Relaxed structures from a DFT study of CH3CO adsorbed on Ir(111)

They can include metastable forms and reference structures, such as a clean host or a free molecule. Learned potentials proposed many of the starting structures, and made any amorphous part.

A slab (C2H3Ir96O), relaxed in rev-vdW-DF2 with the first 64 atoms held:
102
Lattice="10.9144 0 0 -5.4572 9.4522 0 0 0 27.5" pbc="T T F"
Ir 1.364 0.788 6
Ir 4.093 0.788 6
Ir 6.822 0.788 6
Ir 9.55 0.788 6
Ir 0 3.151 6
Ir 2.729 3.151 6
Ir 5.457 3.151 6
Ir 8.186 3.151 6
Ir -1.364 5.514 6
Ir 1.364 5.514 6
Ir 4.093 5.514 6
Ir 6.822 5.514 6
Ir -2.729 7.877 6
Ir 0 7.877 6
Ir 2.729 7.877 6
Ir 5.457 7.877 6
Ir 0 0 8.228
Ir 2.729 0 8.228
Ir 5.457 0 8.228
Ir 8.186 0 8.228
Ir -1.364 2.363 8.228
Ir 1.364 2.363 8.228
Ir 4.093 2.363 8.228
Ir 6.822 2.363 8.228
Ir -2.729 4.726 8.228
Ir 0 4.726 8.228
Ir 2.729 4.726 8.228
Ir 5.457 4.726 8.228
Ir -4.093 7.089 8.228
Ir -1.364 7.089 8.228
Ir 1.364 7.089 8.228
Ir 4.093 7.089 8.228
Ir 0 1.575 10.456
Ir 2.729 1.575 10.456
Ir 5.457 1.575 10.456
Ir 8.186 1.575 10.456
Ir -1.364 3.938 10.456
Ir 1.364 3.938 10.456
Ir 4.093 3.938 10.456
Ir 6.822 3.938 10.456
Ir -2.729 6.301 10.456
Ir 0 6.301 10.456
Ir 2.729 6.301 10.456
Ir 5.457 6.301 10.456
Ir -4.093 8.665 10.456
Ir -1.364 8.665 10.456
Ir 1.364 8.665 10.456
Ir 4.093 8.665 10.456
Ir 1.364 0.788 12.684
Ir 4.093 0.788 12.684
Ir 6.822 0.788 12.684
Ir 9.55 0.788 12.684
Ir 0 3.151 12.684
Ir 2.729 3.151 12.684
Ir 5.457 3.151 12.684
Ir 8.186 3.151 12.684
Ir -1.364 5.514 12.684
Ir 1.364 5.514 12.684
Ir 4.093 5.514 12.684
Ir 6.822 5.514 12.684
Ir -2.729 7.877 12.684
Ir 0 7.877 12.684
Ir 2.729 7.877 12.684
Ir 5.457 7.877 12.684
Ir 0.008 0.011 14.908
Ir 2.727 0.003 14.899
Ir -1.356 2.355 14.905
Ir 1.353 2.353 14.906
Ir 4.091 2.36 14.903
Ir 6.828 2.363 14.898
Ir -2.706 4.712 14.941
Ir -0.005 4.709 14.92
Ir 2.729 4.719 14.893
Ir 5.467 4.729 14.897
Ir -4.087 7.091 14.908
Ir -1.36 7.084 14.9
Ir 1.368 7.084 14.898
Ir 4.103 7.095 14.897
Ir 0.002 9.45 14.898
Ir 2.74 9.45 14.893
Ir 8.151 1.548 17.062
Ir 2.751 1.569 17.086
Ir 5.463 1.569 17.08
Ir 4.111 3.937 17.08
Ir 6.815 3.933 17.082
Ir 1.42 3.956 17.061
Ir -2.722 6.316 17.085
Ir 0.018 6.313 17.08
Ir 2.745 6.299 17.081
Ir 5.465 6.3 17.082
Ir -4.081 8.666 17.087
Ir -1.354 8.661 17.084
Ir 1.373 8.653 17.081
Ir 4.099 8.654 17.076
Ir 0.007 1.581 17.244
Ir -1.362 3.944 17.153
C -0.394 2.226 19.07
O -1.012 3.33 19.173
H 10.452 0.496 20.308
C -0.024 1.505 20.328
H 1.069 1.375 20.356
H -0.369 2.058 21.212

A slab (C2H3Ir96O), relaxed in rev-vdW-DF2 with the first 64 atoms held:
102
Lattice="10.9144 0 0 -5.4572 9.4522 0 0 0 27.5" pbc="T T F"
Ir 1.364 0.788 6
Ir 4.093 0.788 6
Ir 6.822 0.788 6
Ir 9.55 0.788 6
Ir 0 3.151 6
Ir 2.729 3.151 6
Ir 5.457 3.151 6
Ir 8.186 3.151 6
Ir -1.364 5.514 6
Ir 1.364 5.514 6
Ir 4.093 5.514 6
Ir 6.822 5.514 6
Ir -2.729 7.877 6
Ir 0 7.877 6
Ir 2.729 7.877 6
Ir 5.457 7.877 6
Ir 0 0 8.228
Ir 2.729 0 8.228
Ir 5.457 0 8.228
Ir 8.186 0 8.228
Ir -1.364 2.363 8.228
Ir 1.364 2.363 8.228
Ir 4.093 2.363 8.228
Ir 6.822 2.363 8.228
Ir -2.729 4.726 8.228
Ir 0 4.726 8.228
Ir 2.729 4.726 8.228
Ir 5.457 4.726 8.228
Ir -4.093 7.089 8.228
Ir -1.364 7.089 8.228
Ir 1.364 7.089 8.228
Ir 4.093 7.089 8.228
Ir 0 1.575 10.456
Ir 2.729 1.575 10.456
Ir 5.457 1.575 10.456
Ir 8.186 1.575 10.456
Ir -1.364 3.938 10.456
Ir 1.364 3.938 10.456
Ir 4.093 3.938 10.456
Ir 6.822 3.938 10.456
Ir -2.729 6.301 10.456
Ir 0 6.301 10.456
Ir 2.729 6.301 10.456
Ir 5.457 6.301 10.456
Ir -4.093 8.665 10.456
Ir -1.364 8.665 10.456
Ir 1.364 8.665 10.456
Ir 4.093 8.665 10.456
Ir 1.364 0.788 12.684
Ir 4.093 0.788 12.684
Ir 6.822 0.788 12.684
Ir 9.55 0.788 12.684
Ir 0 3.151 12.684
Ir 2.729 3.151 12.684
Ir 5.457 3.151 12.684
Ir 8.186 3.151 12.684
Ir -1.364 5.514 12.684
Ir 1.364 5.514 12.684
Ir 4.093 5.514 12.684
Ir 6.822 5.514 12.684
Ir -2.729 7.877 12.684
Ir 0 7.877 12.684
Ir 2.729 7.877 12.684
Ir 5.457 7.877 12.684
Ir 0.002 0.003 14.894
Ir 2.731 -0.001 14.897
Ir 5.466 0 14.898
Ir 8.198 0.002 14.9
Ir 9.553 2.35 14.903
Ir 1.357 2.356 14.896
Ir 4.095 2.356 14.909
Ir 6.833 2.361 14.896
Ir -2.711 4.71 14.925
Ir -0.01 4.707 14.926
Ir 2.725 4.717 14.895
Ir 5.465 4.719 14.897
Ir -4.09 7.085 14.904
Ir -1.36 7.085 14.896
Ir 1.368 7.085 14.899
Ir 4.096 7.088 14.894
Ir 2.729 1.564 17.083
Ir 5.482 1.561 17.082
Ir 1.401 3.933 17.074
Ir 4.104 3.927 17.082
Ir 6.808 3.934 17.076
Ir -1.359 3.982 17.135
Ir -2.726 6.321 17.078
Ir 0.023 6.317 17.08
Ir 2.74 6.286 17.079
Ir 5.466 6.286 17.079
Ir 4.108 8.614 17.066
Ir -4.079 8.657 17.087
Ir -1.35 8.661 17.079
Ir 1.371 8.657 17.084
Ir 0.017 1.546 17.18
Ir 8.194 1.547 17.178
C 9.581 1.938 18.79
O -1.352 3.23 19.051
H 4.126 9.445 19.749
C 9.572 1.057 20.017
H -0.456 1.286 20.63
H 8.67 1.273 20.612
